Relaxed structures: Pnma Sb2Se3(100) on F-43m AlP(100)

2 cells of Sb2Se3(100) on 6 of AlP(100), with [010] along [01-1]; the film is strained by −0.4% and −3.2% in the plane and +2.0% along its normal. The learned potential PET-MAD placed the film on the substrate, for up to three pairs of terminations. DFT then relaxed up to 6 Å on each side of the interface, with the rest of the substrate held and the rest of the film rigid, and the same atoms of each slab alone.

The strained slab of Pnma Sb2Se3(100) alone (32 Sb and 48 Se atoms), relaxed in r2SCAN+rVV10:
80
Lattice="0 7.7267 0 -11.59 -3.8633 0 0 0 38.4" pbc="T T F"
Se -3.64 1.929 7.376
Se -3.639 5.792 7.376
Se -0.556 -0.004 8.191
Se -0.556 3.859 8.19
Sb -5.355 -0.002 8.265
Sb -5.354 3.862 8.266
Se -7.439 -1.937 9.448
Se -7.438 1.926 9.447
Sb -1.824 1.928 9.464
Sb -1.824 5.79 9.464
Sb -9.65 -0.003 10.436
Sb -9.651 3.861 10.438
Se -4.385 -0.004 10.643
Se -4.384 3.859 10.643
Se -11.165 -1.935 11.545
Se -11.165 1.927 11.545
Sb -6.313 -1.938 11.779
Sb -6.311 1.927 11.779
Se -8.181 -0.005 12.626
Se -8.182 3.859 12.628
Se -2.365 1.934 13.548
Se -2.365 5.797 13.548
Sb -0.543 0.018 14.363
Sb -0.543 3.882 14.363
Se -5.328 0.008 14.54
Se -5.328 3.871 14.54
Se -10.182 -1.934 15.493
Se -10.182 1.93 15.493
Sb -3.919 1.94 15.734
Sb -3.919 5.803 15.734
Sb -7.859 0.012 16.501
Sb -7.859 3.875 16.501
Se -1.616 0.015 16.741
Se -1.616 3.878 16.741
Se -6.469 -1.92 17.707
Se -6.469 1.943 17.707
Sb -11.241 -1.929 17.879
Sb -11.241 1.935 17.879
Se -9.422 0.018 18.687
Se -9.422 3.881 18.687
Se -3.628 1.954 19.664
Se -3.628 5.818 19.664
Sb -5.449 0.006 20.481
Sb -5.449 3.869 20.481
Se -0.666 0.005 20.657
Se -0.666 3.868 20.657
Se -7.409 -1.916 21.609
Se -7.409 1.948 21.609
Sb -2.072 1.941 21.849
Sb -2.072 5.805 21.849
Sb -9.721 0.013 22.625
Sb -9.721 3.877 22.625
Se -4.382 -0.006 22.862
Se -4.382 3.858 22.862
Se -11.117 -1.919 23.824
Se -11.117 1.945 23.824
Sb -6.347 -1.923 23.993
Sb -6.347 1.94 23.993
Se -8.162 0 24.813
Se -8.162 3.864 24.813
Se -2.365 1.934 25.78
Se -2.365 5.797 25.78
Sb -0.513 0.002 26.638
Sb -0.513 3.865 26.638
Se -5.37 0.001 26.848
Se -5.37 3.864 26.848
Se -10.169 -1.933 27.754
Se -10.169 1.93 27.754
Sb -3.854 1.933 27.969
Sb -3.854 5.797 27.969
Sb -7.625 0.003 28.953
Se -1.664 -0.003 28.96
Sb -7.625 3.867 28.953
Se -1.664 3.86 28.96
Sb -11.154 -1.927 30.135
Sb -11.154 1.936 30.135
Se -6.343 -1.931 30.217
Se -6.343 1.933 30.217
Se -9.441 0.003 31.045
Se -9.441 3.866 31.045

The interface (42 Al, 42 P, 32 Sb and 48 Se atoms), relaxed in r2SCAN+rVV10:
164
Lattice="0 7.7267 0 -11.59 -3.8633 0 0 0 57.6" pbc="T T F"
P -5.793 -0.013 6.501
P -9.656 3.85 6.501
P -1.929 3.85 6.501
Al -7.234 -0.001 8.192
Al -4.359 0.002 8.197
Al -11.097 3.862 8.192
Al -8.222 3.865 8.197
Al -3.37 3.862 8.192
Al -0.495 3.865 8.197
P -11.588 -1.932 9.465
P -7.73 -1.93 9.467
P -7.725 1.931 9.465
P -3.867 1.934 9.467
P -3.861 5.794 9.465
P -0.004 5.797 9.467
Al -9.658 -1.901 10.848
Al -9.657 1.899 10.843
Al -1.93 1.899 10.843
Al -5.795 1.963 10.848
Al -5.793 5.763 10.843
Al -1.932 5.826 10.848
P -9.659 0 12.223
P -5.794 -0.003 12.184
P -1.932 0 12.223
P -9.658 3.861 12.184
P -5.795 3.864 12.223
P -1.931 3.861 12.184
Al -7.727 0 13.565
Al -3.863 0 13.565
Al 0 0 13.565
Al -7.727 3.863 13.565
Al -3.863 3.863 13.565
Al 0 3.863 13.565
P -7.727 -1.932 14.93
P -7.727 1.932 14.93
P -3.863 1.932 14.93
P 0 1.932 14.93
P -3.863 5.795 14.93
P 0 5.795 14.93
Al -9.658 -1.932 16.296
Al -5.795 -1.932 16.296
Al -9.658 1.932 16.296
Al -5.795 1.932 16.296
Al -1.932 1.932 16.296
Al -1.932 5.795 16.296
P -9.658 0 17.662
P -5.795 0 17.662
P -1.932 0 17.662
P -9.658 3.863 17.662
P -5.795 3.863 17.662
P -1.932 3.863 17.662
Al -7.727 0 19.028
Al -3.863 0 19.028
Al 0 0 19.028
Al -7.727 3.863 19.028
Al -3.863 3.863 19.028
Al 0 3.863 19.028
P -11.565 -1.931 20.402
P -7.745 -1.932 20.416
P -11.564 1.933 20.391
P -7.728 1.934 20.436
P -3.899 1.932 20.374
P -3.866 5.795 20.381
Al -1.958 1.93 21.686
Al -1.914 5.803 21.717
Al -9.657 -1.925 21.836
Al -9.671 1.94 21.815
Al -5.779 1.934 21.813
Al -5.795 5.787 21.76
P -5.769 -0.026 23.148
P -1.957 0.018 23.078
P -1.974 3.852 23.059
P -9.652 0.031 23.229
P -9.66 3.85 23.237
P -5.791 3.883 23.172
Al -3.834 -0.486 24.424
Al -0.068 0.427 24.397
Al -0.077 3.461 24.351
Al -3.842 4.341 24.432
Al -7.666 0.021 24.599
Al -7.699 3.899 24.629
P -7.106 1.956 25.79
Se -7.713 -1.891 26.031
P -0.542 1.971 25.998
P -3.368 5.794 26.062
Se -8.497 1.641 27.54
Sb -10.118 -1.303 27.786
Sb -10.44 3.555 28.144
Se -5.439 -0.277 28.39
Se -5.417 3.576 28.378
Se -0.718 1.607 29.397
Se -0.903 5.335 29.441
Sb -6.505 1.647 29.849
Sb -6.389 5.503 29.863
Sb -2.748 -0.401 30.424
Se -9.31 -0.418 30.477
Se -9.36 3.48 30.493
Sb -2.84 3.469 30.47
Se -4.357 5.449 31.638
Sb -10.904 -2.235 31.68
Sb -11.158 1.498 31.694
Se -4.406 1.529 31.686
Se -1.382 -0.397 32.605
Se -1.41 3.457 32.642
Se -7.31 -2.337 33.574
Se -7.31 1.526 33.574
Sb -5.488 -0.389 34.389
Sb -5.488 3.474 34.389
Se -10.273 -0.4 34.566
Se -10.273 3.464 34.566
Se -3.537 1.522 35.518
Se -3.537 5.385 35.518
Sb -8.865 -2.331 35.76
Sb -8.865 1.532 35.76
Sb -1.214 -0.396 36.526
Sb -1.214 3.468 36.526
Se -6.562 -0.393 36.767
Se -6.562 3.471 36.767
Se -11.414 -2.328 37.733
Se -11.414 1.535 37.733
Sb -4.597 1.527 37.905
Sb -4.597 5.391 37.905
Se -2.778 -0.39 38.712
Se -2.778 3.473 38.712
Se -8.574 -2.317 39.69
Se -8.574 1.547 39.69
Sb -10.395 -0.401 40.507
Sb -10.395 3.462 40.507
Se -5.612 -0.403 40.682
Se -5.612 3.461 40.682
Se -0.764 1.54 41.635
Se -0.764 5.403 41.635
Sb -7.017 -2.33 41.875
Sb -7.017 1.534 41.875
Sb -3.076 -0.394 42.65
Sb -3.076 3.469 42.65
Se -9.327 -0.413 42.888
Se -9.327 3.45 42.888
Se -4.473 1.537 43.849
Se -4.473 5.401 43.849
Sb -11.292 -2.331 44.018
Sb -11.292 1.532 44.018
Se -1.518 -0.408 44.838
Se -1.518 3.456 44.838
Se -7.31 -2.337 45.806
Se -7.31 1.526 45.806
Sb -5.459 -0.406 46.664
Sb -5.459 3.457 46.664
Se -10.316 -0.407 46.874
Se -10.316 3.457 46.874
Se -3.524 1.523 47.779
Se -3.524 5.386 47.779
Sb -8.8 -2.338 47.994
Sb -8.8 1.526 47.994
Se -6.61 -0.411 48.986
Se -6.61 3.453 48.986
Sb -0.98 3.459 48.978
Sb -0.98 7.322 48.978
Se -11.289 -2.338 50.243
Se -11.289 1.525 50.243
Sb -4.51 1.529 50.161
Sb -4.51 5.392 50.161
Se -2.796 -0.405 51.071
Se -2.796 3.459 51.071
